Computed properties of Cs3RbPd2H4 (Amm2)

This crystal was built from Cs2PdH2 (I4/mmm; itself a constructed crystal) by replacing 25% of the Cs by Rb in an ordered pattern.

How was it computed?
HSE06: hybrid DFT (VASP), gave the structure
r2SCAN: meta-GGA DFT (VASP), relaxed for itself
MACE-MPA-0: machine-learned potential, relaxed for itself

Computing times, on virtual CPUs of a shared Intel Xeon server
Method | k-points | One run
HSE06 (VASP) | 2×2×2 | not given
r2SCAN (VASP) | 4×4×4 | not given
SCAN (GPAW) | 4×4×4 | 7.5 min on 2 CPUs
MACE-MPA-0 | n/a | under 1 s on 1 CPU
One run is the wall time to compute the 10-atom cell from scratch, at fixed geometry with those k-points, plus any analysis of its bands, orbitals and charges, which differs between methods. Semilocal runs correct the energies, forces and stresses of HSE06 (VASP) for a coarse k-mesh, and a single run's time leaves them out.

The HSE06 k-mesh is coarse, which can put its gap about 0.1 eV off.

Where are the atoms?
The crystal is orthorhombic (Amm2). Its primitive cell in extended XYZ format, in Å:
10
Lattice="4.4988 4.4988 0 4.4958 -4.4958 0 -2.2494 -2.2494 -6.6732" pbc="T T T"
H 2.249 2.249 -4.906
H 2.248 -2.248 -5.043
H 4.497 0.001 -1.761
H 0 0 -1.637
Pd 2.249 2.249 -6.619
Pd 4.497 0.001 -0.069
Rb 2.249 2.249 -1.77
Cs 2.248 -2.248 -1.882
Cs 4.497 0.001 -4.852
Cs 0 0 -4.827

What does the calculation predict?
Property | HSE06 | r2SCAN | MACE-MPA-0
Band gap (eV) | 1.78 | 1.37 | n/a
Formation energy (eV/atom) | −0.312 | −0.301 | −0.258
Volume per atom (Å³) | 26.99 | 26.34 | 26.84
Bulk modulus (GPa) | 13 | 15 | n/a

LDA in the program GPAW disagrees on the volume per atom, giving 23.20 Å³. N12 in the program VASP disagrees on the formation energy, giving −0.098 eV/atom.

What is known of its stability?
At 0 K, PBEsol in the program VASP finds no imaginary vibration at the zone centre, though N12 in the program VASP finds a vibration that is very soft or unstable. Its HSE06 energy of mixing from Cs2PdH2 and Rb2PdH2 in the I4/mmm structure is +4 meV/atom.